Relaxed structures from a DFT study of the surface groups on amorphous Ta2O5 with 4.7 OH per nm²

They can include metastable forms, forms that only their symmetry keeps from distorting, and reference structures, such as a clean host or a free molecule. Many lattices were held, and may come from another functional. Learned potentials proposed many of the starting structures, and made any amorphous part.

A slab (12 H, 66 O and 24 Ta atoms), relaxed in r2SCAN+rVV10 with the first 49 atoms held:
102
Lattice="11.1278 0 0 -0.443 11.4116 0 0 0 22" pbc="T T F"
H 3.724 9.519 4.75
H 2.882 7.387 4.926
O 2.842 9.295 5.068
O 2.924 6.495 5.317
H 0.595 9.244 5.323
O 0.745 9.534 6.229
H 1.855 0.684 6.296
H 6.773 5.905 6.429
O 7.698 6.181 6.502
O 9.882 7.999 6.49
O 4.599 10.291 6.535
O 4.84 5.154 6.804
O 2.536 0.328 6.875
Ta 2.679 9.712 6.998
Ta 3.183 6.081 7.137
O 7.596 0.341 7.221
O 9.711 10.951 7.327
O 10.525 2.332 7.524
H 5.228 4.593 7.497
O 10.202 5.142 7.502
O 1.61 5.16 7.451
O 3.209 7.957 7.503
Ta 9.133 6.652 7.591
O 1.934 2.64 7.713
Ta 5.841 0.005 7.783
Ta 10.502 9.309 7.787
O 4.866 1.625 7.904
Ta 9.224 1.087 8.08
Ta 0.372 3.85 8.301
O 7.918 2.576 8.413
O 1.227 9.525 8.457
Ta 3.028 1.444 8.564
O 8.508 8.423 8.569
O 3.427 10.754 8.666
O -0.254 7.551 8.879
O 3.652 5.792 9.131
O 8.093 5.995 9.224
O 5.946 4.169 9.368
O 5.814 10.594 9.399
Ta 7.89 4.029 9.564
O 9.86 3.814 9.654
O 5.704 8.032 9.72
O 9.649 0.663 9.791
O 10.435 9.963 9.764
O 3.557 2.826 9.915
O 1.224 3.877 9.938
O 1.763 1.004 9.984
Ta 7.494 7.897 10.123
O 2.809 8.551 10.143
Ta 4.328 4.613 10.305
Ta 0.81 8.431 10.295
Ta 4.379 9.514 10.363
Ta -0.21 11.409 10.967
O 1.216 6.759 11.153
O 7.702 9.414 11.214
O -0.042 2.033 11.306
O 8.009 3.506 11.339
O 3.76 11.203 11.258
Ta 1.953 2.715 11.465
O 10.203 8.106 11.467
O 0.996 9.989 11.474
O 5.37 5.53 11.637
Ta 10.04 3.595 11.727
O 2.922 4.589 11.704
O 9.951 5.437 11.745
O 7.695 6.83 11.756
O 4.828 9.003 12.096
O 3.568 2.273 12.431
O 9.698 11.116 12.445
O 1.613 0.874 12.52
O 0.79 3.928 12.589
Ta 3.458 0.361 12.83
Ta 1.746 5.838 12.765
Ta 9.651 7.025 12.838
Ta 8.191 10.161 12.909
O 3.081 7.147 12.953
O 6.69 11.304 12.995
Ta 6.479 5.968 13.082
O 9.405 3.17 13.505
O 0.153 6.666 13.664
O 8.649 8.493 13.721
O 2.885 10.057 13.759
O 8.327 5.686 13.913
Ta 3.994 8.525 13.896
O 6.272 4.303 14.017
O 5.667 7.267 14.037
O 4.801 0.779 14.223
Ta 8.015 3.785 14.613
O 2.335 5.285 14.572
Ta 6.512 0.346 14.814
O 5.404 9.7 14.898
O 7.987 10.758 14.923
O 7.347 2.047 14.98
H 1.842 4.633 15.078
H 6.081 9.101 15.237
H 2.975 6.865 15.499
O 3.326 7.778 15.51
H 8.384 10.305 15.671
O 8.541 4.229 16.373
O 6.363 0.175 16.725
H 8.426 3.67 17.147
H 5.49 10.859 17.181

A slab (12 H, 66 O and 24 Ta atoms), relaxed in rev-vdW-DF2 with the first 49 atoms held:
102
Lattice="11.1278 0 0 -0.443 11.4116 0 0 0 22" pbc="T T F"
H 3.724 9.519 4.75
H 2.882 7.387 4.926
O 2.842 9.295 5.068
O 2.924 6.495 5.317
H 0.595 9.244 5.323
O 0.745 9.534 6.229
H 1.855 0.684 6.296
H 6.773 5.905 6.429
O 7.698 6.181 6.502
O 9.882 7.999 6.49
O 4.599 10.291 6.535
O 4.84 5.154 6.804
O 2.536 0.328 6.875
Ta 2.679 9.712 6.998
Ta 3.183 6.081 7.137
O 7.596 0.341 7.221
O 9.711 10.951 7.327
O 10.525 2.332 7.524
H 5.228 4.593 7.497
O 10.202 5.142 7.502
O 1.61 5.16 7.451
O 3.209 7.957 7.503
Ta 9.133 6.652 7.591
O 1.934 2.64 7.713
Ta 5.841 0.005 7.783
Ta 10.502 9.309 7.787
O 4.866 1.625 7.904
Ta 9.224 1.087 8.08
Ta 0.372 3.85 8.301
O 7.918 2.576 8.413
O 1.227 9.525 8.457
Ta 3.028 1.444 8.564
O 8.508 8.423 8.569
O 3.427 10.754 8.666
O -0.254 7.551 8.879
O 3.652 5.792 9.131
O 8.093 5.995 9.224
O 5.946 4.169 9.368
O 5.814 10.594 9.399
Ta 7.89 4.029 9.564
O 9.86 3.814 9.654
O 5.704 8.032 9.72
O 9.649 0.663 9.791
O 10.435 9.963 9.764
O 3.557 2.826 9.915
O 1.224 3.877 9.938
O 1.763 1.004 9.984
Ta 7.494 7.897 10.123
O 2.809 8.551 10.143
Ta 4.326 4.612 10.318
Ta 0.807 8.424 10.304
Ta 4.379 9.522 10.384
Ta -0.208 11.406 10.978
O 1.206 6.752 11.174
O 7.683 9.422 11.235
O -0.047 2.033 11.321
O 7.996 3.482 11.348
O 3.767 11.217 11.288
Ta 1.95 2.726 11.478
O 10.184 8.104 11.47
O 0.989 9.979 11.504
O 2.911 4.604 11.718
O 5.364 5.52 11.671
Ta 10.015 3.587 11.753
O 9.94 5.433 11.782
O 7.684 6.829 11.778
O 4.816 9 12.127
O 3.591 2.303 12.448
O 1.623 0.885 12.547
O 9.686 11.132 12.464
O 0.784 3.922 12.622
Ta 1.733 5.842 12.806
Ta 3.478 0.395 12.871
Ta 9.634 7.043 12.866
Ta 8.168 10.184 12.936
O 3.069 7.155 12.995
Ta 6.474 5.962 13.123
O 6.673 11.345 13.055
O 9.386 3.167 13.548
O 0.144 6.694 13.702
O 8.633 8.512 13.758
O 2.886 10.082 13.806
Ta 3.987 8.537 13.949
O 8.329 5.699 13.962
O 6.271 4.298 14.084
O 5.662 7.269 14.084
O 4.801 0.812 14.3
O 2.328 5.279 14.622
Ta 8.026 3.804 14.694
Ta 6.515 0.363 14.903
O 5.409 9.703 14.956
O 7.996 10.777 14.974
O 7.36 2.064 15.1
H 1.855 4.6 15.132
H 6.097 9.093 15.285
H 2.939 6.854 15.548
O 3.303 7.776 15.56
H 8.407 10.302 15.715
O 8.588 4.279 16.449
O 6.343 0.164 16.818
H 8.497 3.738 17.249
H 5.472 10.838 17.279

A slab (12 H, 66 O and 24 Ta atoms), relaxed in PBEsol with the first 49 atoms held:
102
Lattice="11.1278 0 0 -0.443 11.4116 0 0 0 22" pbc="T T F"
H 3.724 9.519 4.75
H 2.882 7.387 4.926
O 2.842 9.295 5.068
O 2.924 6.495 5.317
H 0.595 9.244 5.323
O 0.745 9.534 6.229
H 1.855 0.684 6.296
H 6.773 5.905 6.429
O 7.698 6.181 6.502
O 9.882 7.999 6.49
O 4.599 10.291 6.535
O 4.84 5.154 6.804
O 2.536 0.328 6.875
Ta 2.679 9.712 6.998
Ta 3.183 6.081 7.137
O 7.596 0.341 7.221
O 9.711 10.951 7.327
O 10.525 2.332 7.524
H 5.228 4.593 7.497
O 10.202 5.142 7.502
O 1.61 5.16 7.451
O 3.209 7.957 7.503
Ta 9.133 6.652 7.591
O 1.934 2.64 7.713
Ta 5.841 0.005 7.783
Ta 10.502 9.309 7.787
O 4.866 1.625 7.904
Ta 9.224 1.087 8.08
Ta 0.372 3.85 8.301
O 7.918 2.576 8.413
O 1.227 9.525 8.457
Ta 3.028 1.444 8.564
O 8.508 8.423 8.569
O 3.427 10.754 8.666
O -0.254 7.551 8.879
O 3.652 5.792 9.131
O 8.093 5.995 9.224
O 5.946 4.169 9.368
O 5.814 10.594 9.399
Ta 7.89 4.029 9.564
O 9.86 3.814 9.654
O 5.704 8.032 9.72
O 9.649 0.663 9.791
O 10.435 9.963 9.764
O 3.557 2.826 9.915
O 1.224 3.877 9.938
O 1.763 1.004 9.984
Ta 7.494 7.897 10.123
O 2.809 8.551 10.143
Ta 4.326 4.608 10.309
Ta 0.809 8.447 10.29
Ta 4.381 9.512 10.365
Ta 0.229 0.006 10.969
O 1.213 6.777 11.169
O 7.699 9.406 11.228
O -0.047 2.034 11.305
O 8.01 3.497 11.337
O 3.751 11.194 11.262
Ta 1.949 2.71 11.465
O 10.216 8.113 11.473
O 0.998 9.999 11.475
Ta 10.036 3.6 11.728
O 2.923 4.582 11.716
O 5.376 5.502 11.654
O 9.949 5.441 11.751
O 7.697 6.826 11.757
O 4.809 8.998 12.098
O 3.56 2.259 12.433
O 9.694 11.116 12.449
O 1.592 0.874 12.521
O 0.79 3.927 12.593
Ta 3.438 0.345 12.831
Ta 1.742 5.844 12.759
Ta 9.645 7.032 12.839
O 3.109 7.118 12.936
Ta 8.192 10.156 12.924
O 6.687 11.293 13.008
Ta 6.484 5.97 13.094
O 9.394 3.183 13.508
O 0.145 6.668 13.665
O 8.648 8.491 13.74
O 2.876 10.049 13.774
O 8.33 5.687 13.921
Ta 3.985 8.511 13.912
O 5.679 7.284 14.043
O 6.264 4.322 14.057
O 4.788 0.765 14.22
Ta 8.01 3.79 14.63
O 2.287 5.375 14.623
Ta 6.499 0.34 14.821
O 5.383 9.692 14.919
O 7.97 10.747 14.936
O 7.332 2.049 14.973
H 1.678 4.874 15.19
H 6.097 9.081 15.189
H 2.894 6.783 15.382
O 3.283 7.711 15.472
H 8.368 10.288 15.694
O 8.559 4.211 16.39
O 6.35 0.177 16.733
H 8.393 3.678 17.184
H 5.494 10.841 17.192
